Relaxed structures from a DFT study of interstitial H near the interface of amorphous HfO2 on monolayer MoS2

They can include metastable forms and reference structures, such as a clean host or a free molecule. Learned potentials proposed many of the starting structures, and made any amorphous part.

A periodic cell (H9Hf46Mo16O96S32, charge -1), relaxed in r2SCAN+rVV10:
199
Lattice="12.6898 0 0 0 10.9897 0 0 0 19.6023" pbc="T T T"
S 7.925 1.483 1.44
S 11.16 1.488 1.435
S 11.145 6.948 1.431
S 0.069 9.718 1.438
S 9.555 9.723 1.433
S 1.639 1.485 1.487
S 4.768 1.496 1.522
S 0.061 4.219 1.469
S 3.211 4.241 1.549
S 6.339 4.241 1.504
S 9.55 4.213 1.45
S 1.641 6.968 1.5
S 7.92 6.967 1.479
S 3.223 9.73 1.511
S 6.353 9.734 1.522
S 4.761 7.004 1.57
Mo 0.03 0.555 3.01
Mo 9.558 0.568 2.962
Mo 7.962 3.32 3.006
Mo 11.139 3.311 3.01
Mo 0.034 6.052 3.024
Mo 9.541 6.053 2.994
Mo 1.621 8.804 3.042
Mo 7.963 8.808 3.023
Mo 11.155 8.796 2.971
Mo 3.191 0.566 3.074
Mo 6.373 0.574 3.057
Mo 1.614 3.305 3.069
Mo 4.788 3.317 3.092
Mo 3.197 6.065 3.106
Mo 6.367 6.065 3.075
Mo 4.788 8.822 3.102
S 8.021 1.485 4.527
S 11.113 6.973 4.532
S 9.582 9.718 4.514
S 1.571 1.459 4.598
S 4.78 1.475 4.633
S 11.107 1.471 4.553
S 0.007 4.229 4.594
S 6.406 4.226 4.619
S 9.552 4.232 4.566
S 1.585 6.981 4.624
S 7.986 6.982 4.589
S 0.019 9.71 4.561
S 3.177 9.724 4.636
S 6.41 9.735 4.63
S 3.194 4.222 4.66
S 4.797 6.982 4.662
H 6.345 1.634 6.75
H 7.091 1.756 6.665
H 9.164 10.162 6.703
H 11.208 7.457 6.984
O 2.419 2.061 7.227
O 11.941 2.573 7.349
O 11.639 10.725 7.277
O 8.973 10.855 7.348
H 6.22 5.412 7.422
O 12.093 7.573 7.351
O 6.613 6.297 7.534
O 1.525 4.766 7.603
O 3.551 6.605 7.65
Hf 10.448 1.365 7.668
O 5.286 3.86 7.819
O 4.199 9.799 7.825
O 1.787 9.807 7.947
O 8.895 2.773 8.15
Hf 3.02 0.548 8.346
O 5.053 1.076 8.348
Hf 0.926 2.863 8.316
Hf 3.535 4.691 8.278
O 10.97 5.066 8.279
Hf 12.507 9.397 8.349
O 7.453 8.962 8.49
Hf 0.055 5.858 8.559
Hf 3.142 8.226 8.624
Hf 6.642 2.625 8.688
Hf 5.864 10.204 8.877
O 1.211 7.533 9.083
O 7.396 0.633 9.302
O 0.939 1.129 9.29
Hf 7.105 7.025 9.255
Hf 9.531 4.361 9.444
O 9.013 6.426 9.363
O 10.589 8.815 9.386
Hf 8.992 10.038 9.421
O 10.384 0.659 9.512
O 2.881 3.177 9.587
O 7.384 4.421 9.592
O 5.186 8.071 9.572
O 0.467 4.251 9.866
O 3.619 5.518 10.169
O 0.288 9.745 10.332
O 3.038 0.175 10.352
O 5.882 2.531 10.545
O 10.999 3.158 10.522
O 12.117 6.54 10.457
O 2.955 8.301 10.762
O 8.338 8.504 10.849
O 5.657 10.545 10.815
Hf 10.108 7.306 10.904
O 8.421 2.614 11.104
O 6.397 6.215 11.11
Hf 1.038 0.522 11.179
Hf 0.754 7.992 11.152
Hf 10.179 1.568 11.344
O 10.152 5.309 11.325
Hf 4.517 6.966 11.282
O 8.765 10.895 11.347
Hf 6.982 1.038 11.454
Hf 2.864 3.961 11.453
Hf 6.769 4.144 11.571
Hf 12.083 4.647 11.595
Hf 3.904 10.164 11.875
O 1.408 5.345 11.974
O 1.684 2.282 12.096
O 11.514 8.258 12.119
O 11.936 0.764 12.23
O 4.796 4.207 12.304
O 5.119 8.578 12.504
O 1.914 10.201 12.474
Hf 8.158 9.267 12.761
O 9.169 7.361 12.99
O 1.395 7.846 13.016
O 4.403 0.581 13.1
O 6.733 2.402 13.099
O 8.119 4.649 13.059
O 3.648 6.517 13.117
O 7.019 10.839 13.207
O 9.7 1.656 13.34
O 12.186 3.558 13.355
O 9.845 9.802 13.543
O 12.087 6.132 13.644
O 2.694 3.98 13.7
Hf 1.689 6.037 13.965
Hf 10.953 7.91 14.043
Hf 11.078 0.322 14.149
Hf 1.208 2.57 14.13
O 5.926 5.919 14.194
Hf 8.431 2.982 14.301
Hf 4.913 7.7 14.332
Hf 4.553 4.419 14.439
Hf 7.956 6.261 14.398
O 7.081 8.29 14.402
Hf 1.497 9.416 14.375
Hf 5.796 0.859 14.468
O 12.151 9.545 14.565
O 1.595 0.506 14.664
O 3.459 9.077 14.833
O 9.897 6.145 15.138
O 4.687 2.47 15.157
Hf 11.467 4.754 15.157
O 0.837 4.535 15.312
O 12.341 1.737 15.354
O 1.281 7.5 15.369
O 10.086 3.25 15.48
O 7.709 4.501 15.525
O 3.358 5.812 15.456
O 7.427 1.759 15.575
O 5.609 10.285 15.71
O 10.086 0.507 15.832
O 9.8 8.694 15.892
O 2.158 2.562 16.108
O 11.894 6.534 16.396
O 5.148 7.774 16.359
O 7.747 6.901 16.481
O 5.19 4.473 16.614
Hf 6.994 8.867 16.585
O 1.547 9.647 16.641
Hf 1.177 0.691 16.711
Hf 3.805 9.488 16.844
Hf 11.124 2.068 17.043
Hf 4.128 2.432 17.108
Hf 10.075 7.091 17.099
O 11.735 4.072 17.16
Hf 0.728 7.707 17.23
O 7.976 10.502 17.203
O 3.241 0.501 17.306
Hf 1.121 3.959 17.285
Hf 7.102 5.044 17.334
O 11.979 0.096 17.417
Hf 3.706 5.964 17.428
Hf 10.16 10.161 17.375
Hf 7.646 1.528 17.537
O 1.526 5.902 17.834
O 2.973 7.889 17.8
O 5.698 1.562 17.945
O 11.511 8.445 17.928
O 0.444 2.19 18.015
O 3.141 3.977 18.049
O 9.658 1.255 18.213
O 7.742 3.418 18.161
O 9.082 5.638 18.221
O 5.559 9.36 18.165
O 8.85 8.472 18.261
O 5.57 6.093 18.505
H 9.466 4.844 18.611
H 5.77 10.204 18.588
H 5.717 6.949 18.927
H 8.699 8.242 19.184

A periodic cell (H9Hf46Mo16O96S32, charge +1), relaxed in HSE06+D3(BJ):
199
Lattice="12.6898 0 0 0 10.9897 0 0 0 19.6023" pbc="T T T"
S 1.364 1.42 1.547
S 4.523 1.425 1.548
S 7.697 1.421 1.528
S 6.11 4.162 1.534
S 9.31 4.154 1.54
S 12.477 4.154 1.543
S 1.37 6.911 1.529
S 7.699 6.918 1.523
S 10.886 6.899 1.509
S 2.959 9.678 1.535
S 9.295 9.686 1.536
S 12.487 9.673 1.507
S 10.89 1.431 1.558
S 2.943 4.162 1.566
S 4.51 6.937 1.562
S 6.112 9.674 1.554
Mo 10.899 8.741 3.032
Mo 2.942 0.508 3.089
Mo 6.118 0.51 3.082
Mo 9.286 0.516 3.072
Mo 12.472 0.493 3.078
Mo 1.362 3.245 3.099
Mo 4.537 3.254 3.087
Mo 7.707 3.255 3.061
Mo 10.89 3.26 3.095
Mo 2.945 6.001 3.087
Mo 6.117 6.004 3.061
Mo 9.29 5.999 3.054
Mo 12.474 5.998 3.062
Mo 1.371 8.744 3.057
Mo 7.699 8.746 3.063
Mo 4.533 8.76 3.09
S 1.346 1.402 4.618
S 4.534 1.42 4.621
S 7.699 1.433 4.611
S 10.868 1.411 4.622
S 2.959 4.173 4.632
S 6.134 4.183 4.598
S 9.285 4.18 4.608
S 12.472 4.189 4.622
S 1.362 6.92 4.609
S 4.542 6.919 4.612
S 7.704 6.916 4.598
S 10.872 6.918 4.572
S 9.306 9.638 4.555
S 12.477 9.633 4.577
S 2.937 9.659 4.619
S 6.128 9.666 4.624
H 9.102 10.155 6.64
H 11.358 7.352 6.889
H 9.061 3.326 7.125
O 2.603 1.972 7.18
H 4.665 2.782 7.245
O 11.961 10.634 7.277
O 12.184 2.562 7.388
O 12.187 7.447 7.366
O 9.216 10.787 7.355
O 5.213 3.531 7.547
H 6.421 5.311 7.537
O 3.451 6.784 7.474
Hf 10.834 1.183 7.559
O 1.696 4.812 7.652
O 4.29 9.738 7.838
O 9.014 2.773 7.917
O 5.954 6.015 7.99
O 1.887 9.727 7.997
O 5.195 1.019 8.244
Hf 3.726 4.974 8.202
Hf 3.087 0.424 8.302
Hf 1.221 2.871 8.297
O 11.046 4.963 8.401
O 7.527 8.933 8.439
Hf 12.64 9.229 8.431
Hf 0.129 5.795 8.589
Hf 6.685 2.429 8.713
Hf 3.21 8.216 8.717
Hf 5.948 10.149 8.869
O 1.257 7.499 9.125
O 7.51 0.624 9.226
O 1.179 1.147 9.294
Hf 7.109 7.055 9.329
O 10.498 0.664 9.439
O 8.996 6.366 9.372
O 10.676 8.787 9.377
Hf 9.097 10.027 9.369
O 3.114 3.342 9.458
O 7.412 4.291 9.492
Hf 9.587 4.356 9.598
O 5.27 8.11 9.631
O 0.715 4.219 9.985
O 3.606 5.745 10.038
O 3.203 0.094 10.296
O 12.147 6.506 10.432
O 0.429 9.691 10.37
O 5.937 2.471 10.518
O 11.116 3.184 10.574
O 8.396 8.501 10.807
O 5.831 10.55 10.804
Hf 10.167 7.314 10.906
O 3.04 8.262 10.872
O 8.546 2.606 10.953
O 6.499 6.223 11.092
Hf 1.179 0.496 11.187
Hf 0.835 7.891 11.218
Hf 10.315 1.542 11.298
Hf 2.762 4.051 11.306
O 8.866 10.893 11.285
O 10.204 5.316 11.351
Hf 4.577 6.889 11.408
Hf 7.107 1.039 11.476
Hf 6.774 4.141 11.527
Hf 12.161 4.676 11.634
O 1.464 5.569 11.942
Hf 4.045 10.136 11.85
O 1.787 2.324 12.032
O 4.787 4.453 12.117
O 11.58 8.231 12.085
O 12.053 0.766 12.181
O 5.266 8.567 12.476
O 2.095 10.282 12.507
Hf 8.248 9.293 12.746
O 4.582 0.583 13.03
O 6.808 2.466 13.007
O 8.129 4.684 12.999
O 9.247 7.397 12.96
O 1.446 7.929 13.072
O 7.181 10.907 13.225
O 9.786 1.699 13.26
O 12.315 3.599 13.337
O 3.725 6.613 13.255
O 9.944 9.831 13.497
O 2.744 4.072 13.597
O 12.163 6.166 13.649
Hf 1.745 6.105 14.008
Hf 11.029 7.968 14.039
Hf 11.171 0.372 14.123
Hf 1.323 2.621 14.116
O 5.99 5.998 14.184
Hf 8.523 3.04 14.256
Hf 4.578 4.536 14.421
Hf 8.038 6.297 14.381
Hf 5.062 7.834 14.368
O 7.203 8.334 14.401
Hf 1.593 9.484 14.398
Hf 5.879 0.898 14.457
O 12.239 9.61 14.512
O 1.697 0.567 14.659
O 3.543 9.116 14.849
O 4.768 2.546 15.081
O 9.987 6.214 15.119
Hf 11.548 4.808 15.175
O 12.435 1.783 15.314
O 0.911 4.568 15.3
O 10.176 3.297 15.415
O 1.338 7.556 15.399
O 7.517 1.818 15.506
O 7.811 4.554 15.487
O 3.349 5.757 15.52
O 5.7 10.268 15.629
O 10.18 0.557 15.789
O 9.948 8.733 15.866
O 2.258 2.625 16.076
O 11.972 6.54 16.445
O 5.227 7.81 16.395
O 7.836 6.952 16.468
O 5.272 4.531 16.567
Hf 7.07 8.918 16.616
O 1.631 9.699 16.646
Hf 1.282 0.747 16.7
Hf 3.872 9.522 16.861
Hf 11.226 2.099 17.011
Hf 4.226 2.495 17.057
O 11.822 4.085 17.139
Hf 10.161 7.14 17.104
O 8.075 10.554 17.135
O 3.337 0.557 17.266
Hf 1.215 4.005 17.272
Hf 7.19 5.088 17.31
Hf 0.808 7.739 17.263
Hf 10.259 10.21 17.336
O 12.067 0.149 17.384
Hf 7.75 1.581 17.475
Hf 3.782 5.993 17.46
O 3.038 7.926 17.809
O 5.798 1.583 17.851
O 1.61 5.932 17.867
O 11.592 8.486 17.932
O 0.548 2.232 17.985
O 3.237 4.004 18.041
O 7.817 3.456 18.119
O 5.631 9.518 18.135
O 9.743 1.292 18.165
O 9.153 5.681 18.215
O 8.937 8.543 18.238
O 5.658 6.054 18.521
H 5.803 10.413 18.456
H 9.524 4.9 18.631
H 5.821 6.779 19.127
H 8.822 8.408 19.179

A periodic cell (H9Hf46Mo16O96S32, net moment 1 μB), relaxed in HSE06+D3(BJ):
199
Lattice="12.6898 0 0 0 10.9897 0 0 0 19.6023" pbc="T T T"
S 1.197 1.441 1.524
S 1.236 6.901 1.523
S 7.567 6.932 1.533
S 10.751 6.908 1.515
S 2.824 9.649 1.504
S 12.341 9.682 1.503
S 4.397 1.435 1.607
S 7.556 1.431 1.561
S 10.741 1.445 1.567
S 2.818 4.159 1.586
S 5.974 4.168 1.561
S 9.17 4.165 1.556
S 12.341 4.161 1.551
S 4.389 6.935 1.564
S 5.977 9.705 1.586
S 9.152 9.702 1.55
Mo 2.756 0.482 3.021
Mo 1.232 8.74 3.04
Mo 10.762 8.749 3.036
Mo 6.002 0.528 3.144
Mo 9.155 0.527 3.092
Mo 12.327 0.505 3.075
Mo 1.227 3.255 3.111
Mo 4.41 3.277 3.135
Mo 7.578 3.27 3.087
Mo 10.754 3.272 3.105
Mo 2.814 6.006 3.09
Mo 5.99 6.016 3.078
Mo 9.158 6.013 3.063
Mo 12.338 6.005 3.066
Mo 4.4 8.762 3.096
Mo 7.566 8.757 3.076
S 1.217 1.399 4.609
S 10.743 1.422 4.63
S 7.595 1.451 4.646
S 2.808 4.191 4.648
S 6.011 4.211 4.627
S 9.16 4.2 4.625
S 12.337 4.2 4.63
S 1.228 6.931 4.605
S 4.406 6.927 4.622
S 7.58 6.932 4.606
S 10.743 6.93 4.582
S 9.177 9.642 4.569
S 12.347 9.641 4.567
S 2.792 9.666 4.6
S 5.991 9.653 4.647
S 4.492 1.496 4.779
H 5.222 1.982 5.839
H 9.046 10.126 6.673
H 11.296 7.429 6.934
H 9.03 3.405 7.141
O 2.516 2.03 7.216
O 12.084 2.572 7.338
O 12.158 7.514 7.35
O 11.914 10.666 7.262
H 6.323 5.424 7.447
O 9.171 10.789 7.356
Hf 10.746 1.196 7.541
O 1.62 4.765 7.619
O 6.743 6.289 7.563
O 3.656 6.614 7.651
O 5.346 3.862 7.787
O 4.316 9.799 7.823
O 8.967 2.815 7.906
O 1.915 9.778 7.954
O 5.196 1.089 8.221
Hf 3.098 0.508 8.314
Hf 1.066 2.857 8.329
Hf 3.619 4.726 8.29
O 11.022 5.009 8.334
Hf 12.667 9.286 8.395
O 7.577 8.986 8.483
Hf 0.114 5.821 8.561
Hf 3.261 8.226 8.626
Hf 6.622 2.591 8.671
Hf 5.992 10.22 8.84
O 1.3 7.521 9.051
O 7.51 0.674 9.25
O 1.082 1.115 9.291
Hf 7.221 7.056 9.263
O 10.481 0.714 9.438
O 9.119 6.426 9.436
O 10.723 8.841 9.402
Hf 9.122 10.058 9.403
O 2.979 3.208 9.585
O 7.505 4.373 9.567
Hf 9.635 4.405 9.604
O 5.314 8.085 9.567
O 0.564 4.25 9.873
O 3.746 5.526 10.178
O 3.191 0.17 10.316
O 0.458 9.711 10.346
O 12.227 6.543 10.445
O 5.97 2.531 10.527
O 11.121 3.19 10.586
O 3.074 8.28 10.743
O 5.808 10.567 10.772
Hf 10.242 7.347 10.934
O 8.474 8.535 10.851
O 8.569 2.631 11.028
O 6.511 6.212 11.077
Hf 1.193 0.518 11.184
Hf 0.896 7.949 11.169
Hf 10.327 1.561 11.321
Hf 4.638 6.978 11.288
O 8.896 10.924 11.311
Hf 7.123 1.055 11.432
O 10.29 5.342 11.371
Hf 2.994 3.975 11.465
Hf 6.877 4.15 11.564
Hf 12.229 4.666 11.627
Hf 4.065 10.195 11.86
O 1.545 5.387 11.961
O 1.832 2.287 12.095
O 11.669 8.257 12.119
O 12.074 0.762 12.187
O 4.929 4.222 12.303
O 5.24 8.596 12.486
O 2.097 10.232 12.476
Hf 8.303 9.295 12.763
O 4.587 0.629 13.04
O 6.899 2.422 13.048
O 8.227 4.676 13.04
O 9.316 7.396 12.99
O 1.553 7.87 13.018
O 3.8 6.528 13.13
O 7.165 10.867 13.178
O 9.847 1.69 13.3
O 12.352 3.578 13.36
O 9.996 9.828 13.519
O 12.237 6.15 13.649
O 2.828 4.014 13.685
Hf 1.826 6.062 13.977
Hf 11.226 0.354 14.129
Hf 1.362 2.59 14.136
Hf 11.098 7.944 14.051
O 6.067 5.954 14.197
Hf 8.583 3.019 14.286
Hf 5.06 7.737 14.328
Hf 5.944 0.894 14.445
Hf 4.684 4.47 14.449
Hf 8.102 6.289 14.402
O 7.223 8.314 14.386
Hf 1.644 9.441 14.374
O 12.3 9.587 14.524
O 1.743 0.527 14.659
O 3.599 9.095 14.829
O 4.836 2.502 15.142
O 10.05 6.183 15.133
Hf 11.617 4.783 15.168
O 12.489 1.752 15.335
O 0.984 4.552 15.313
O 10.237 3.276 15.448
O 1.392 7.528 15.362
O 7.572 1.79 15.538
O 7.865 4.539 15.517
O 3.481 5.833 15.466
O 5.749 10.307 15.663
O 10.236 0.531 15.803
O 10.01 8.707 15.875
O 2.305 2.58 16.099
O 12.041 6.519 16.432
O 5.281 7.809 16.354
O 7.894 6.949 16.482
O 5.331 4.515 16.596
Hf 7.103 8.907 16.577
O 1.69 9.666 16.629
Hf 1.325 0.71 16.703
Hf 3.932 9.502 16.839
Hf 11.275 2.08 17.024
Hf 4.274 2.443 17.098
O 11.884 4.067 17.147
Hf 10.236 7.115 17.113
Hf 0.879 7.714 17.238
O 8.125 10.517 17.161
O 3.38 0.522 17.293
Hf 1.27 3.972 17.281
Hf 7.246 5.075 17.331
Hf 10.315 10.183 17.343
O 12.12 0.121 17.401
Hf 3.844 5.976 17.443
Hf 7.791 1.549 17.505
O 1.683 5.908 17.842
O 3.102 7.904 17.789
O 5.845 1.561 17.913
O 11.686 8.454 17.924
O 0.593 2.203 17.995
O 3.292 3.984 18.038
O 7.858 3.434 18.134
O 5.688 9.444 18.136
O 9.789 1.272 18.176
O 9.216 5.657 18.218
O 9.064 8.521 18.271
O 5.704 6.083 18.52
H 5.87 10.313 18.513
H 9.586 4.872 18.628
H 5.866 6.853 19.068
H 8.968 8.399 19.216

A periodic cell (H9Hf46Mo16O96S32, charge -1), relaxed in HSE06+D3(BJ):
199
Lattice="12.6898 0 0 0 10.9897 0 0 0 19.6023" pbc="T T T"
S 1.608 1.516 1.499
S 4.745 1.526 1.53
S 7.904 1.515 1.465
S 11.13 1.522 1.461
S 9.525 4.248 1.474
S 0.028 4.252 1.487
S 6.32 4.271 1.518
S 1.609 7.001 1.51
S 7.9 7.001 1.496
S 11.116 6.983 1.457
S 0.037 9.752 1.458
S 3.193 9.763 1.519
S 6.33 9.767 1.531
S 9.527 9.756 1.462
S 3.183 4.271 1.552
S 4.738 7.035 1.572
Mo 0.005 0.589 3.009
Mo 6.347 0.606 3.05
Mo 9.531 0.601 2.969
Mo 11.112 3.344 3.013
Mo 7.936 3.352 3.007
Mo 0.007 6.085 3.021
Mo 9.515 6.087 2.998
Mo 1.594 8.838 3.032
Mo 7.935 8.84 3.021
Mo 11.127 8.83 2.977
Mo 3.165 0.599 3.06
Mo 1.588 3.338 3.057
Mo 4.762 3.349 3.076
Mo 3.17 6.097 3.087
Mo 6.341 6.097 3.064
Mo 4.761 8.855 3.085
S 7.987 1.517 4.512
S 11.085 1.503 4.535
S 9.524 4.265 4.548
S 11.089 7.006 4.516
S 9.551 9.75 4.499
S 12.687 9.744 4.538
S 1.551 1.495 4.57
S 4.753 1.51 4.599
S 3.168 4.255 4.619
S 6.373 4.259 4.589
S 12.676 4.261 4.569
S 1.565 7.014 4.59
S 4.766 7.014 4.624
S 7.954 7.014 4.566
S 3.152 9.758 4.601
S 6.376 9.766 4.599
H 7.05 1.777 6.636
H 9.175 10.171 6.7
H 6.311 1.636 6.753
H 11.248 7.449 6.937
O 2.412 2.039 7.228
O 12.113 7.57 7.334
O 11.639 10.719 7.281
O 11.941 2.565 7.361
H 6.229 5.406 7.447
O 8.98 10.849 7.351
O 6.633 6.283 7.544
O 1.532 4.758 7.615
Hf 10.455 1.357 7.676
O 3.542 6.597 7.672
O 5.291 3.864 7.844
O 4.195 9.795 7.833
O 1.785 9.802 7.944
O 8.904 2.768 8.151
Hf 3.014 0.537 8.347
O 5.056 1.068 8.343
Hf 0.933 2.858 8.315
Hf 3.54 4.69 8.302
O 10.967 5.086 8.27
Hf 12.506 9.39 8.348
O 7.451 8.966 8.501
Hf 0.055 5.855 8.56
Hf 3.134 8.226 8.624
Hf 6.648 2.619 8.695
Hf 5.862 10.207 8.877
O 1.2 7.539 9.086
O 7.394 0.624 9.308
O 0.955 1.131 9.299
Hf 7.108 7.031 9.257
Hf 9.543 4.362 9.436
O 9.006 6.418 9.373
O 10.592 8.804 9.383
Hf 8.996 10.031 9.423
O 10.381 0.648 9.518
O 2.867 3.185 9.597
O 7.405 4.389 9.607
O 5.188 8.062 9.57
O 0.437 4.244 9.851
O 3.629 5.496 10.195
O 0.289 9.746 10.33
O 3.041 0.162 10.354
O 10.982 3.154 10.533
O 12.134 6.533 10.463
O 5.893 2.521 10.551
O 2.959 8.29 10.751
O 5.657 10.531 10.813
Hf 10.119 7.298 10.898
O 8.354 8.496 10.854
O 8.416 2.587 11.132
O 6.39 6.198 11.094
Hf 1.048 0.515 11.181
Hf 0.756 7.998 11.153
Hf 10.175 1.558 11.349
O 10.165 5.308 11.317
Hf 4.521 6.965 11.276
O 8.765 10.882 11.349
Hf 6.983 1.024 11.46
Hf 2.887 3.942 11.476
Hf 6.781 4.126 11.579
Hf 12.089 4.637 11.593
Hf 3.912 10.161 11.878
O 1.415 5.303 11.982
O 1.702 2.265 12.108
O 11.521 8.245 12.114
O 11.941 0.761 12.226
O 4.816 4.177 12.325
O 5.102 8.564 12.508
O 1.921 10.183 12.469
Hf 8.175 9.259 12.764
O 9.176 7.357 12.997
O 1.412 7.826 13.008
O 4.426 0.577 13.091
O 6.746 2.382 13.11
O 8.121 4.639 13.072
O 3.663 6.488 13.113
O 7.024 10.821 13.205
O 9.714 1.646 13.344
O 12.2 3.554 13.355
O 9.858 9.792 13.545
O 2.708 3.965 13.707
O 12.099 6.125 13.657
Hf 1.695 6.021 13.96
Hf 10.96 7.907 14.036
Hf 11.093 0.313 14.142
Hf 1.215 2.561 14.132
O 5.939 5.91 14.201
Hf 8.446 2.973 14.305
Hf 4.913 7.68 14.329
Hf 4.564 4.413 14.444
Hf 7.969 6.254 14.41
O 7.085 8.277 14.401
Hf 1.506 9.398 14.371
Hf 5.811 0.855 14.463
O 12.165 9.539 14.54
O 1.596 0.487 14.663
O 3.466 9.061 14.832
O 9.917 6.15 15.144
O 4.701 2.459 15.164
Hf 11.483 4.747 15.162
O 12.353 1.723 15.349
O 0.849 4.515 15.31
O 1.27 7.487 15.36
O 10.102 3.244 15.473
O 7.729 4.5 15.533
O 3.369 5.809 15.453
O 7.44 1.749 15.577
O 5.613 10.279 15.706
O 10.107 0.493 15.828
O 9.858 8.678 15.894
O 2.165 2.54 16.105
O 11.912 6.484 16.438
O 5.148 7.772 16.355
O 7.754 6.908 16.492
O 5.198 4.471 16.611
Hf 6.976 8.867 16.576
O 1.561 9.629 16.634
Hf 1.19 0.673 16.705
Hf 3.805 9.467 16.841
Hf 11.14 2.046 17.036
Hf 4.138 2.406 17.109
Hf 10.105 7.083 17.11
O 11.753 4.035 17.155
Hf 0.748 7.68 17.229
O 7.988 10.478 17.2
O 3.247 0.485 17.306
Hf 1.132 3.935 17.282
Hf 7.115 5.037 17.338
O 11.992 0.085 17.417
Hf 3.712 5.94 17.427
Hf 10.181 10.147 17.367
Hf 7.659 1.512 17.536
O 1.552 5.874 17.836
O 2.975 7.867 17.795
O 5.711 1.545 17.944
O 11.555 8.425 17.926
O 0.462 2.167 18.009
O 3.152 3.951 18.04
O 9.665 1.237 18.201
O 7.741 3.403 18.153
O 9.09 5.628 18.221
O 5.556 9.362 18.161
O 8.924 8.473 18.283
O 5.569 6.064 18.512
H 9.468 4.839 18.617
H 5.758 10.212 18.567
H 5.711 6.892 18.978
H 8.793 8.274 19.211
